Relaxed surfaces of ZrLu2O5 (P-1)

Miller indices refer to the conventional cell with roughly a = 6.3 Å, b = 8.2 Å, c = 9.0 Å, alpha = 111.4°, beta = 90.0°, gamma = 105.0°. A slab's termination, or an adsorbate's site, needn't be the most stable one. Unless it was free, the lattice is the bulk crystal's, which may come from another functional.

A (12-1) slab (32 Lu, 80 O and 16 Zr atoms), relaxed in r2SCAN:
128
Lattice="11.0032 0 0 0.1431 12.4999 0 0 0 26.7025" pbc="T T F"
O 4.53 4.655 7.831
O 1.171 4.654 7.935
O 2.639 7.617 7.876
O 3.025 1.651 8.001
O 6.296 1.654 7.963
O 10.231 7.627 8.219
O 8.094 10.99 8.196
O 8.182 4.935 8.3
O 6.528 7.902 8.341
O 5.011 11.027 8.359
Zr 2.831 5.697 8.583
Lu 8.475 8.902 8.618
Zr 4.626 2.71 8.673
Lu 10.251 5.51 8.679
Lu 4.504 8.741 8.731
Lu 6.245 5.756 8.836
Zr 6.601 12.241 8.783
Lu 1.294 2.69 8.936
Lu 3.206 12.136 9.025
Lu 8.014 2.891 9.116
Zr 0.999 8.486 9.087
Lu 10.11 11.986 9.148
O 0.9 0.419 9.27
O 2.594 9.879 9.294
O 10.422 9.945 9.328
O 10.197 3.379 9.394
O 8.301 0.767 9.553
O 3.004 3.757 9.828
O 4.31 6.621 9.756
O 6.127 3.589 9.893
O 1.276 6.602 9.888
O 4.629 0.922 9.994
O 8.218 8.792 10.78
O 6.631 11.671 10.787
O 9.801 5.724 10.868
O 6.756 5.982 10.945
O 4.914 9.016 10.856
O 0.872 2.548 11.136
O 0.91 8.968 11.185
O 2.97 11.825 11.199
O 10.251 12.013 11.305
O 8.473 2.813 11.372
Zr 10.28 3.773 11.535
Lu 1.093 0.52 11.628
Lu 2.949 9.709 11.602
Lu 8.086 0.466 11.746
Lu 9.981 9.836 11.787
Zr 6.553 9.879 11.833
Zr 8.32 6.83 11.892
Lu 4.859 6.857 11.87
Lu 2.767 3.657 11.997
Lu 6.629 3.86 12.031
Lu 0.891 6.929 12.046
Zr 4.584 0.373 12.056
O 6.249 1.541 12.371
O 2.986 1.593 12.433
O 4.634 4.726 12.404
O 0.994 4.829 12.424
O 2.922 7.673 12.438
O 9.944 7.746 12.792
O 8.108 10.748 12.798
O 6.671 8.001 12.888
O 5.093 10.909 12.898
O 8.174 5.266 13.148
O 10.297 3.134 13.555
O 0.797 0.399 13.814
O 2.518 9.99 13.805
O 8.527 0.653 13.91
O 10.507 10.152 13.904
O 4.546 0.727 14.264
O 6.474 3.571 14.279
O 2.834 3.674 14.298
O 4.481 6.807 14.269
O 1.219 6.859 14.332
Zr 2.884 8.026 14.647
Lu 6.576 1.471 14.657
Lu 0.839 4.54 14.671
Lu 4.701 4.743 14.706
Lu 2.609 1.543 14.832
Zr 10.151 1.57 14.811
Zr 1.058 11.021 14.869
Lu 8.633 11.064 14.915
Lu 10.385 7.934 14.957
Lu 6.375 7.879 15.075
Lu 4.662 11.19 15.1
Zr 8.191 4.627 15.168
O 9.998 5.587 15.331
O 8.363 8.886 15.397
O 4.641 9.075 15.503
O 6.701 11.932 15.517
O 6.596 5.852 15.566
O 0.711 2.417 15.757
O 8.67 2.676 15.835
O 2.697 11.883 15.846
O 0.98 9.228 15.916
O 10.396 12.108 15.923
O 2.839 7.477 16.708
O 6.192 1.798 16.815
O 1.34 4.811 16.81
O 3.158 1.779 16.946
O 4.464 4.642 16.874
O 10.17 7.633 17.15
O 8.274 5.02 17.309
O 6.568 7.981 17.432
O 5.017 11.021 17.409
O 8.192 10.955 17.375
Lu 10.457 5.509 17.586
Lu 8.504 8.914 17.554
Zr 6.612 12.413 17.616
Lu 4.405 8.764 17.678
Lu 6.174 5.71 17.767
Lu 1.223 2.644 17.866
Zr 1.01 8.659 17.92
Lu 8.22 2.889 18.024
Zr 2.842 5.69 18.03
Lu 3.107 12.158 17.972
Zr 4.637 2.703 18.12
Lu 10.139 11.998 18.084
O 2.6 9.872 18.344
O 0.94 0.497 18.362
O 10.289 3.465 18.402
O 8.24 0.773 18.484
O 10.521 9.91 18.507
O 1.171 6.745 18.74
O 4.443 6.748 18.701
O 4.829 0.783 18.826
O 6.297 3.746 18.767
O 2.938 3.744 18.872

A (2-11) slab (32 Lu, 80 O and 16 Zr atoms), relaxed in r2SCAN:
128
Lattice="9.5461 0 0 2.5894 14.4663 0 0 0 26.3937" pbc="T T F"
O 10.49 13.868 7.511
O 7.196 12.699 7.742
O 1.837 0.45 7.843
O 8.569 3.053 7.83
O 9.926 10.365 7.792
O 3.751 11.592 7.932
O 5.078 1.904 7.994
O 2.484 4.303 8.211
O 5.712 5.268 8.228
O 2.33 7.338 8.16
O 8.776 5.879 8.284
Lu 9.248 0.889 8.37
Lu 11.249 12.078 8.436
Lu 8.539 14.319 8.389
Zr 3.759 5.913 8.579
Lu 5.225 13.043 8.589
Lu 6.577 3.17 8.679
Zr 9.977 4.223 8.675
Zr 10.388 8.626 8.722
Lu 8.04 11.002 8.708
Lu 3.044 1.926 8.753
Zr 7.142 6.86 8.783
O 8.183 8.616 8.792
Lu 4.28 9.776 8.919
O 5.102 7.702 9.08
O 2.232 9.877 9.474
O 6.029 10.893 9.469
O 7.305 1.248 9.597
O 0.88 2.398 9.572
O 9.252 12.543 9.649
O 2.68 13.667 9.703
O 3.915 0.041 9.765
O 3.648 5.718 10.52
O 9.865 4.785 10.625
O 7.232 6.746 10.743
O 6.441 3.645 10.829
O 10.337 8.175 10.791
O 3.229 2.39 10.893
O 4.368 9.69 11.094
O 8.164 10.512 11.203
O 4.824 12.596 11.232
Lu 5.018 7.402 11.424
O 11.279 11.64 11.547
Lu 1.643 6.209 11.644
Zr 6.043 10.922 11.564
Zr 2.985 13.35 11.628
Zr 3.603 0.333 11.728
Lu 7.184 1.628 11.705
Lu 1.214 2.808 11.683
Lu 2.339 9.591 11.677
Zr 9.304 12.292 11.688
Lu 8.375 8.363 11.799
Lu 4.486 3.809 11.921
Lu 7.82 4.938 11.997
O 1.528 0.634 12.126
O 7.341 12.949 12.143
O 10.411 14.05 12.217
O 5.157 1.555 12.312
O 8.738 2.972 12.436
O 3.09 7.638 12.51
O 6.34 8.816 12.459
O 2.382 4.452 12.627
O 5.653 5.675 12.643
O 9.267 6.481 12.765
O 5.7 11.133 13.628
O 9.314 11.94 13.751
O 3.039 13.162 13.767
O 8.627 8.798 13.934
O 2.331 9.976 13.884
O 3.639 0.176 13.957
O 7.221 1.593 14.082
O 4.557 3.564 14.177
O 1.304 2.514 14.267
O 7.626 4.665 14.25
Lu 7.147 12.677 14.397
Lu 10.482 13.805 14.472
Lu 6.593 9.251 14.594
Lu 1.617 0.34 14.71
Lu 5.194 1.52 14.688
Zr 8.775 2.815 14.666
Zr 5.663 5.322 14.706
Lu 3.082 8.023 14.716
Lu 3.778 11.405 14.749
Zr 2.436 4.264 14.766
O 3.688 5.974 14.846
Zr 8.924 6.692 14.83
Lu 9.949 10.212 14.97
O 10.144 5.018 15.161
O 6.803 7.102 15.191
O 10.6 7.924 15.3
O 9.149 0.758 15.501
O 4.63 9.439 15.603
O 8.526 13.97 15.565
O 7.735 10.868 15.651
O 5.102 12.829 15.768
O 11.319 11.896 15.874
O 8.463 3.107 16.629
O 2.741 3.947 16.691
O 5.716 5.071 16.745
O 1.951 0.75 16.821
O 5.073 1.9 16.797
O 8.938 6.722 16.925
O 3.189 7.737 16.92
O 9.865 9.912 17.313
Lu 10.687 7.839 17.475
Lu 9.333 1.222 17.641
O 6.784 8.999 17.601
Zr 7.825 10.754 17.61
Lu 6.927 6.612 17.685
Zr 4.579 8.988 17.671
Zr 4.99 13.391 17.719
Lu 8.391 14.444 17.715
Lu 9.743 4.571 17.805
Zr 11.208 11.701 17.814
Lu 3.129 2.259 18.024
Lu 6.428 3.295 18.004
Lu 3.718 5.536 17.958
O 6.191 11.736 18.109
O 3.091 10.276 18.234
O 9.255 12.346 18.165
O 2.937 13.311 18.182
O 7.3 1.244 18.399
O 1.67 6.022 18.462
O 3.809 0.095 18.563
O 0.995 2.698 18.551
O 5.041 7.249 18.601
O 7.771 4.915 18.651
O 4.477 3.746 18.883

A (01-4) slab (40 Lu, 100 O and 20 Zr atoms), relaxed in r2SCAN with the first 66 atoms held:
160
Lattice="6.358 0 0 1.6701 29.4591 0 0 0 27.3832" pbc="T T F"
O 2.698 19.399 11.444
Lu 4.659 26.87 11.448
O 1.811 6.475 11.688
Zr 7.578 28.7 11.733
Lu 5.755 3.091 11.923
O 5.242 21.564 11.916
Lu 2.454 1.068 12.027
O 4.429 8.161 12.049
O 5.416 24.795 11.978
O 2.45 23.127 12.087
O 1.249 13.96 12.21
O 5.627 28.926 12.248
Lu 5.932 6.56 12.269
O 4.64 12.293 12.318
Lu 2.631 4.537 12.374
O 4.815 15.524 12.38
O 0.217 1.153 12.609
Zr 2.478 8.388 12.564
Lu 5.398 10.218 12.848
O 3.804 2.645 12.874
Zr 2.521 12.307 12.935
O 7.358 17.688 12.852
O 0.415 4.501 13.12
O 0.497 8.543 13.148
O 3.097 10.257 13.119
Lu 2.252 15.72 13.092
Lu 5.776 13.739 13.419
O 4.931 19.203 13.392
O 7.531 20.917 13.363
O 7.613 24.958 13.39
Zr 5.508 17.152 13.576
O 4.224 26.814 13.637
O 0.67 11.771 13.659
Lu 2.63 19.241 13.663
Zr 5.55 21.072 13.947
O 7.811 28.306 13.902
O 3.214 13.936 14.13
Lu 5.397 24.922 14.137
O 3.388 17.167 14.192
Lu 2.096 22.899 14.242
O 2.401 0.533 14.263
O 6.779 15.499 14.301
O 5.578 6.332 14.424
O 2.612 4.664 14.533
O 3.599 21.298 14.462
Lu 5.574 28.391 14.483
O 2.786 7.895 14.595
Lu 2.273 26.368 14.588
Zr 0.45 0.759 14.778
O 6.217 22.984 14.823
Lu 3.37 2.589 15.062
Zr 0.492 4.679 15.149
O 5.33 10.06 15.066
O 3.446 24.476 15.088
O 1.069 2.628 15.334
Lu 6.582 8.092 15.306
O 6.415 26.332 15.335
O 4.827 0.914 15.362
Lu 3.747 6.111 15.633
O 2.903 11.574 15.606
O 5.503 13.288 15.577
O 5.585 17.33 15.605
Zr 3.479 9.524 15.79
O 5 4.143 15.873
Lu 6.96 11.613 15.877
O 2.196 19.186 15.851
O 1.818 24.152 7.26
O 5.571 29.157 7.729
O 2.13 27.573 7.968
O 0.74 1.487 8.128
Zr 6.605 23.876 8.331
O 3.493 3.561 8.437
Lu 2.977 25.596 8.447
Lu 4.736 1.598 8.628
O 4.612 24.094 8.599
Zr 6.605 27.756 8.721
Lu 3.534 29.067 8.804
O 0.902 5.024 8.925
O 3.483 6.812 8.939
O 3.547 10.563 8.96
Zr 1.629 2.959 9.144
O 7.11 25.562 9.167
O 4.694 27.104 9.209
Lu 4.94 5.074 9.257
O 6.66 12.598 9.297
Zr 1.628 6.751 9.675
Lu 1.454 10.786 9.701
O 3.76 14.17 9.665
O 2.896 1.296 9.823
O 5.75 3.063 9.823
Lu 4.358 8.721 9.848
O 6.48 15.855 9.812
O 7.163 29.343 9.838
O 6.014 7.2 9.898
Lu 4.629 12.109 10.02
O 3.499 21.388 9.963
Lu 1.561 14.171 10.099
O 6.565 19.844 10.121
O 6.889 23.081 10.156
O 2.165 8.764 10.475
Zr 4.556 15.877 10.45
O 5.816 10.246 10.633
O 3.041 25.295 10.62
Lu 7.312 17.834 10.698
Lu 4.269 23.328 10.728
O 2.434 12.084 10.931
O 2.535 16.275 10.918
Zr 4.63 19.957 10.874
O 5.083 17.844 10.97
Lu 1.544 21.266 11.089
O 3.185 28.576 11.05
O 1.64 3.122 11.199
O 6.94 26.865 11.255
O 4.563 5.062 11.392
Zr 7.532 24.787 11.353
O 5.854 20.698 16.039
Zr 3.562 13.531 16.207
O 1.21 6.346 16.277
Lu 6.416 15.34 16.398
O 4.764 7.818 16.526
O 1.353 9.503 16.478
Lu 3.371 17.351 16.494
O 2.011 22.264 16.603
O 0.819 0.177 16.686
Lu 3.659 20.751 16.652
O 2.282 26.439 16.704
O 5.127 28.198 16.681
O 4.25 15.359 16.839
Lu 6.553 18.682 16.807
Zr 6.402 22.728 16.833
O 1.543 13.722 16.912
Lu 3.094 24.435 17.24
O 3.346 2.423 17.281
O 1.337 16.886 17.283
Zr 6.399 26.528 17.374
O 4.462 18.903 17.547
O 4.539 22.667 17.552
O 7.135 24.451 17.587
Lu 4.478 0.434 17.695
O 0.927 3.969 17.661
Zr 1.396 1.818 17.777
O 3.467 5.512 17.781
O 3.597 9.665 17.802
Lu 3.277 27.932 17.876
Lu 5.045 3.92 17.997
O 3.825 12.752 18.13
O 4.538 25.929 18.076
Zr 1.444 5.897 18.215
O 6.682 11.526 18.195
O 7.272 28.018 18.387
O 5.852 1.932 18.539
Lu 4.462 7.557 18.622
Lu 1.438 9.56 18.728
O 2.449 0.39 18.756
O 5.895 5.899 18.898
Lu 1.878 12.787 18.866
Lu 4.629 10.928 19.027
O 2.273 7.558 19.091
O 5.769 9.105 19.403
O 2.575 11.081 19.876

A (1-10) slab (16 Lu, 40 O and 8 Zr atoms), relaxed in r2SCAN:
64
Lattice="8.9201 0 0 3.0588 8.5138 0 0 0 24.7493" pbc="T T F"
O 0.465 1.108 7.541
O 5.228 6.758 7.648
O 4.043 2.524 7.683
O 5.53 0.011 7.777
Lu 1.897 2.738 7.937
O 2.443 4.816 7.92
Zr 7.5 0.596 7.971
Lu 7.296 6.694 8.019
O 6.794 4.505 8.128
Lu 4.581 4.698 8.204
O 11.126 7.783 9.207
Zr 4.561 1.363 9.292
Lu 4.506 8.016 9.265
O 6.955 1.832 9.381
O 9.59 3.516 9.526
O 2.505 1.582 9.641
O 8.534 5.856 9.61
O 6.706 7.843 9.675
Lu 10.689 5.635 9.773
Zr 7.628 3.928 9.86
O 4.064 5.977 10.001
O 4.809 3.355 10.073
O 5.23 0.763 11.268
Lu 7.466 0.659 11.402
Lu 1.474 2.38 11.378
O 6.621 5.061 11.371
Lu 7.857 6.999 11.371
O 0.749 0.267 11.458
Zr 4.546 4.714 11.541
O 8.263 2.751 11.62
O 2.347 4.43 11.624
O 10.062 7.03 11.637
O 5.097 3.488 13.113
O 3.891 6.087 13.126
O 6.896 7.766 13.129
Zr 10.613 5.803 13.209
Lu 4.634 1.345 13.347
O 2.431 1.736 13.291
Lu 7.302 3.519 13.379
O 8.537 5.456 13.378
Lu 4.765 8.137 13.371
O 6.869 1.241 13.481
O 2.174 4.54 14.748
O 10.349 7.162 14.677
Zr 7.531 6.589 14.89
Lu 4.47 4.882 14.976
O 0.675 0.422 15.108
O 8.453 2.674 15.074
O 6.624 4.661 15.14
O 5.569 7.001 15.223
O 5.144 0.171 15.368
Zr 7.538 0.641 15.458
Lu 1.732 2.501 15.484
O 4.033 2.735 15.542
Lu 10.578 5.819 16.546
O 8.364 6.012 16.622
Lu 7.863 3.824 16.731
Zr 4.599 1.407 16.779
O 3.795 5.701 16.83
Lu 4.341 7.779 16.813
O 6.569 1.992 16.972
O 9.93 3.759 17.101
O 11.115 7.993 17.066
O 2.715 0.896 17.208

A (-122) slab (40 Lu, 100 O and 20 Zr atoms), relaxed in r2SCAN with the first 62 atoms held:
160
Lattice="13.3163 0 0 -5.1187 13.2748 0 0 0 27.6755" pbc="T T F"
O 2.5 11.394 11.639
O 6.408 12.694 11.623
Lu 3.581 1.67 11.689
O -0.534 10.538 11.818
Zr -0.18 0.632 11.868
O 8.131 3.837 11.853
O 9.04 9.563 12.01
Lu 4.248 12.853 12.047
O 1.402 1.944 12.132
O 5.405 2.94 12.343
O -2.31 7.355 12.312
Lu 0.618 12.377 12.262
Lu -2.642 11.193 12.394
O 1.692 8.351 12.524
O 7.371 0.732 12.646
Lu 7.044 10.716 12.609
O 8.28 6.458 12.803
Zr 3.274 9.663 12.787
O -1.49 13.032 12.838
Lu -0.487 8.625 12.967
O 4.884 10.875 13.032
O -4.525 12.176 13.017
O 10.569 3.699 13.197
O 4.057 5.245 13.192
O 0.949 4.482 13.355
Lu 2.09 6.366 13.44
Zr 9.337 8.115 13.413
Zr -1.14 5.16 13.589
Lu 6.107 6.908 13.563
O 7.249 8.793 13.647
O 4.141 8.03 13.81
O -2.372 9.576 13.805
O 12.722 1.099 13.985
O 3.313 2.399 13.97
Lu 8.685 4.65 14.035
O 9.688 0.243 14.164
Zr 4.924 3.612 14.215
O -0.082 6.817 14.199
Lu 1.154 2.558 14.393
O 0.827 12.543 14.356
O 6.505 4.923 14.478
Lu 10.84 2.082 14.608
Lu 7.579 0.897 14.74
O 10.508 5.92 14.69
O 2.793 10.335 14.659
O 6.795 11.331 14.87
Lu 3.949 0.421 14.955
O -0.842 3.712 14.992
O 0.067 9.438 15.149
Zr 8.377 12.642 15.134
O 8.732 2.737 15.184
Lu 4.616 11.605 15.314
O 1.79 0.58 15.379
O 5.697 1.88 15.363
O 2.356 6.678 15.543
O 9.16 8.224 15.538
O 6.052 7.462 15.701
Lu 7.193 9.346 15.786
Zr 1.124 11.095 15.759
Zr 3.963 8.14 15.935
Lu -2.106 9.888 15.909
O -0.964 11.773 15.994
O 1.191 0.938 7.767
O 4.641 2.268 7.799
O 11.36 0.302 8.2
O 7.456 4.987 8.2
Zr 6.281 3.53 8.348
O -1.3 11.832 8.335
Lu 2.551 2.426 8.516
O 8.509 11.095 8.502
O 1.849 12.515 8.731
Lu 5.077 0.274 8.756
Zr -3.277 12.47 8.765
Lu 9.399 0.996 8.895
Zr 12.607 1.816 8.881
O 10.757 2.7 8.905
O 0.654 3.358 9.017
O 7.384 2.063 9.1
O 1.295 9.646 9.229
O -2.524 8.441 9.45
Lu 6.701 11.938 9.477
O 3.917 6.695 9.587
O 7.587 7.657 9.589
Zr 2.697 11.039 9.645
O 3.02 0.761 9.716
Lu -0.948 9.951 9.682
O 4.455 12.124 9.677
Lu 8.836 9.391 9.847
O 0.194 0.059 9.969
O 5.839 4.14 10.137
Lu 5.578 8.141 10.079
O 9.874 5.444 10.2
Lu 7.739 5.676 10.343
Lu 1.98 7.809 10.325
O -2.834 11.099 10.312
O 3.102 3.489 10.441
Zr -1.952 6.772 10.497
O 6.66 10.033 10.53
O -0.189 7.849 10.629
O 3.674 9.219 10.704
O 5.468 0.7 10.803
O 9.254 1.474 10.936
O 12.318 2.258 10.952
Lu 10.405 3.488 10.997
Zr 4.147 5.231 10.995
Lu 0.921 3.917 11.148
Zr 7.086 2.235 11.269
O 2.117 5.837 11.277
O -1.01 5.034 11.448
O 5.788 6.568 11.434
Lu 0.44 7.56 16.227
O -4.079 11.075 16.243
O 2.691 12.57 16.179
O 8.428 5.328 16.335
O 4.546 4.081 16.418
O 1.457 3.291 16.554
O 4.981 9.796 16.556
O 11.025 2.207 16.711
Zr 10.019 6.531 16.658
O 12.928 0.21 16.821
Lu 6.341 5.524 16.85
O -1.618 7.957 16.91
O 2.139 8.92 17.018
Lu 2.691 5.07 17.119
O 3.671 1.166 17.218
Lu -0.707 3.783 17.17
Zr 5.455 2.263 17.342
Lu 9.153 3.32 17.307
O 5.084 12.464 17.341
O 4.218 6.764 17.371
Lu 1.418 1.277 17.525
O 10.782 4.826 17.551
O 6.976 3.457 17.722
O 0.608 5.874 17.71
O 7.461 9.714 17.877
O 0.812 11.155 17.862
Lu -1.033 12.428 18.05
O -2.147 10.499 18.062
Zr 11.417 0.725 18.17
Lu 3.023 12.985 18.235
O 6.086 0.613 18.28
O 9.582 7.33 18.508
Zr 8.98 11.211 18.457
O 9.443 1.406 18.639
O -0.369 2.15 18.578
Lu 5.557 10.644 18.602
O -3.135 12.851 18.719
O 6.585 6.397 18.808
Zr 1.857 9.649 18.837
Lu -2.114 8.671 18.971
O 3.337 11.021 19.148
O 7.134 12.153 19.09
O 2.922 5.364 19.275
Lu 7.734 8.189 19.29
Lu 4.605 6.995 19.403
O 0.079 8.48 19.396
Lu 1.23 6.559 19.602
O 2.692 8.048 19.79
O 5.681 8.822 19.787
O 9.329 9.734 19.8

A (-112) slab (32 Lu, 80 O and 16 Zr atoms), relaxed in r2SCAN:
128
Lattice="9.0466 0 0 3.0701 15.2969 0 0 0 27.6748" pbc="T T F"
O 5.817 3.599 7.495
O 7.646 6.644 7.645
O 5.483 13.238 7.804
Zr 6.249 5.37 8.193
O 2.422 7.453 8.428
Lu 3.457 13.535 8.365
O 8.548 15.016 8.479
Lu 9.22 7.715 8.646
Zr 6.482 14.99 8.601
Lu 5.874 1.935 8.821
Lu 3.241 9.398 9.09
O 3.633 1.587 9.155
O 5.423 9.605 9.224
O 4.403 15.182 9.226
O 10.172 9.63 9.351
O 3.563 11.732 9.389
Lu 5.912 11.678 9.436
O 7.992 1.82 9.469
O 4.95 6.213 9.508
O 7.207 4.537 9.695
O 8.028 11.51 9.702
O 2.436 4.287 9.787
O 9.702 6.151 9.897
Lu 9.305 3.894 9.967
Zr 2.804 6.243 10.049
O 11.129 14.048 9.981
Lu 8.999 13.449 10.15
O 6.785 13.866 10.139
O 8.026 8.308 10.452
Zr 9.007 0.565 10.636
Lu 5.834 8.011 10.641
O 3.582 8.19 10.748
O 5.507 2.528 10.845
Zr 9.013 10.2 10.925
Lu 3.242 2.734 11.044
O 1.05 2.215 11.129
O 10.039 11.891 11.445
O 5.435 12.033 11.507
Zr 6.354 4.463 11.583
Lu 3.113 12.445 11.572
O 8.622 4.545 11.874
Lu 8.926 6.777 11.885
O 4.333 4.586 12.065
O 6.59 6.423 12.103
Lu 6.222 14.215 12.139
O 8.59 14.298 12.102
O 2.12 6.369 12.164
O 4.042 14.402 12.185
O 8.003 0.825 12.518
O 3.563 1.05 12.5
Lu 5.832 1.161 12.512
O 9.983 8.913 12.494
O 5.537 8.919 12.638
O 7.88 10.713 12.666
Lu 3.171 8.6 12.823
O 3.633 10.783 12.861
O 6.739 3.229 13.12
Lu 9.052 2.816 13.177
O 2.089 3.483 13.246
Zr 5.865 10.898 13.179
Lu 8.944 12.548 13.481
Zr 3.101 5.192 13.585
O 11.126 13.023 13.598
O 6.677 12.873 13.718
O 8.483 7.133 13.956
O 4.034 6.984 14.076
Zr 3.012 14.815 14.09
Lu 6.216 7.459 14.193
O 0.954 1.227 14.429
Lu 3.038 1.894 14.498
Zr 9.295 9.109 14.496
O 5.351 1.481 14.555
O 2.48 9.223 14.814
Lu 2.943 11.407 14.851
O 7.279 9.294 15.008
O 9.622 11.087 15.037
Lu 6.257 3.549 15.162
O 8.527 3.66 15.175
O 4.087 3.885 15.157
O 5.177 11.094 15.181
O 2.071 5.605 15.49
Lu 8.937 5.791 15.536
O 3.993 13.637 15.511
O 7.756 0.124 15.61
O 6.57 5.708 15.573
O 8.569 13.584 15.572
O 3.468 0.164 15.801
Lu 6.233 13.23 15.79
Zr 5.736 0.246 16.091
Lu 3 7.562 16.103
O 9.725 7.974 16.168
O 5.121 8.115 16.23
O 1.993 2.495 16.546
Lu 8.848 1.976 16.631
Zr 6.147 9.807 16.749
O 6.583 2.182 16.83
O 2.531 11.817 16.926
Zr 3.083 4.145 17.039
Lu 9.325 11.995 17.033
O 7.133 11.698 17.223
O 8.374 6.14 17.536
Lu 6.161 6.558 17.525
Zr 3.309 13.764 17.626
Lu 2.784 0.816 17.708
O 4.031 5.958 17.694
O 5.457 13.855 17.777
O 0.607 0.423 17.888
O 4.882 0.173 17.98
O 7.132 8.497 17.973
O 4.097 2.89 18.205
Lu 9.248 8.329 18.239
O 10.209 13.794 18.167
O 2.55 8.275 18.286
O 4.988 10.376 18.324
O 1.711 4.825 18.449
O 8.457 3.123 18.52
O 9.736 10.402 18.451
Lu 2.872 10.608 18.585
Lu 6.216 2.775 18.854
Lu 5.939 12.292 19.028
Zr 8.678 5.017 19.074
O 6.611 4.991 19.196
O 3.692 12.554 19.247
Lu 2.656 6.472 19.309
Zr 8.911 14.637 19.482
O 9.676 6.768 19.871
O 7.514 13.362 20.03
O 6.273 1.111 20.18

A (01-4) slab (40 Lu, 100 O and 20 Zr atoms), relaxed in r2SCAN with the first 64 atoms held:
160
Lattice="6.358 0 0 1.6701 29.4591 0 0 0 27.1182" pbc="T T F"
O 5.578 6.332 11.406
O 3.599 21.298 11.444
O 2.612 4.664 11.515
Lu 5.574 28.391 11.466
O 2.786 7.895 11.577
Lu 2.273 26.368 11.57
Zr 0.45 0.759 11.76
O 6.217 22.984 11.805
Lu 3.37 2.589 12.045
O 5.33 10.06 12.049
Zr 0.492 4.679 12.131
O 3.446 24.476 12.07
O 4.827 0.914 12.345
O 1.069 2.628 12.316
Lu 6.582 8.092 12.289
O 6.415 26.332 12.317
Lu 3.747 6.111 12.615
O 2.903 11.574 12.588
O 5.503 13.288 12.559
O 5.585 17.33 12.587
Zr 3.479 9.524 12.773
O 2.196 19.186 12.834
O 5 4.143 12.855
Lu 6.96 11.613 12.859
Zr 3.522 13.443 13.144
O 5.783 20.678 13.099
O 1.185 6.307 13.327
Lu 3.369 17.293 13.333
O 1.36 9.538 13.389
Lu 6.426 15.271 13.438
O 4.751 7.87 13.497
O 2.043 22.364 13.46
O 5.22 28.163 13.621
O 1.571 13.67 13.659
Lu 3.545 20.763 13.68
O 2.254 26.495 13.729
O 0.758 0.267 13.791
Lu 6.603 18.74 13.785
O 4.189 15.356 14.02
Zr 6.45 22.59 13.975
O 3.302 2.432 14.263
O 1.417 16.848 14.284
Lu 3.011 24.42 14.259
Zr 6.492 26.51 14.346
Lu 4.554 0.463 14.503
O 4.386 18.703 14.531
O 7.069 24.459 14.53
O 4.469 22.745 14.559
O 0.874 3.946 14.802
O 3.475 5.66 14.774
O 3.557 9.702 14.801
Lu 3.389 27.942 14.83
Zr 1.451 1.895 14.987
O 6.526 11.558 15.048
Lu 4.932 3.985 15.073
O 4.642 25.973 15.07
O 3.755 13.049 15.313
Zr 1.493 5.815 15.358
Lu 1.34 9.665 15.548
O 7.185 28.138 15.541
O 5.69 1.91 15.603
O 2.723 0.242 15.712
Lu 4.398 7.643 15.653
O 6.373 14.735 15.674
O 1.774 23.581 7.426
Lu 3.836 23.871 7.835
O 6.844 27.215 7.841
O 3.051 25.869 7.903
O 1.517 3.029 8.148
O 3.148 28.87 8.077
Zr 7.49 25.218 8.242
Lu 4.623 27.234 8.434
O 4.636 5.037 8.49
O 5.464 25.085 8.533
Lu 5.777 3.244 8.886
O 1.728 6.593 8.851
Zr 7.656 28.762 8.853
O 4.452 8.266 9.008
Lu 2.341 1.222 9.052
Lu 2.601 4.566 9.218
O 1.529 13.821 9.164
O 5.677 29.173 9.151
Lu 5.896 6.62 9.298
O 4.494 12.286 9.392
O 4.746 15.661 9.541
O 0.129 1.224 9.69
Zr 2.535 8.311 9.652
O 3.954 23.221 9.719
O 3.802 2.691 9.835
O 1.116 17.71 9.839
Lu 5.294 10.291 9.921
O 0.415 4.49 10.138
O 0.498 8.662 10.136
Zr 2.581 12.397 10.135
Lu 2.362 15.755 10.051
O 3.043 10.249 10.173
Lu 5.86 13.792 10.224
O 7.658 24.93 10.222
O 4.884 19.241 10.315
O 7.474 20.954 10.364
Zr 5.608 17.171 10.543
O 4.248 26.891 10.53
O 6.99 11.778 10.641
Lu 2.563 19.249 10.702
O 7.81 28.273 10.826
Lu 5.261 24.712 10.87
Zr 5.589 21.021 11.053
O 2.383 0.523 11.201
O 3.155 14.034 11.247
O 3.368 17.224 11.228
Lu 2.19 22.836 11.15
O 6.887 15.464 11.26
O 5.918 6.051 15.917
O 6.604 18.809 15.89
O 3.084 20.57 15.858
O 6.816 21.999 15.871
Lu 1.424 13.198 15.968
Zr 4.383 15.012 16.065
Lu 4.711 11.321 16.248
O 2.162 7.761 16.293
Lu 1.05 16.785 16.416
O 2.981 24.256 16.477
O 5.723 9.143 16.588
Zr 4.364 18.863 16.575
O 2.497 15.079 16.754
O 5.087 16.793 16.803
O 2.313 11.104 16.896
Lu 4.111 22.241 16.894
O 6.929 25.785 16.946
O 1.528 2.084 16.98
Zr 7.391 23.637 16.983
O 3.115 27.372 16.982
Lu 1.252 20.279 17.067
Lu 4.678 25.743 17.197
O 4.499 3.883 17.283
O 2.497 18.323 17.279
O 1.815 5.35 17.428
O 6.017 12.813 17.399
Zr 7.436 27.723 17.467
O 5.226 20.373 17.577
O 5.478 23.747 17.727
Lu 4.075 29.414 17.82
Lu 5.7 2.009 17.9
O 4.295 6.861 17.967
O 2.084 22.212 17.954
Lu 5.961 5.352 18.067
O 5.519 27.767 18.11
Lu 2.525 3.331 18.232
Zr 2.315 7.271 18.266
O 1.886 29.441 18.267
O 3.666 1.538 18.629
O 4.508 10.948 18.585
Lu 5.349 8.8 18.684
Zr 2.482 10.815 18.876
O 0.427 3.546 18.97
O 0.465 7.164 19.041
O 6.921 10.164 19.215
O 3.127 8.818 19.277
Lu 6.136 12.163 19.283
O 1.84 12.453 19.692
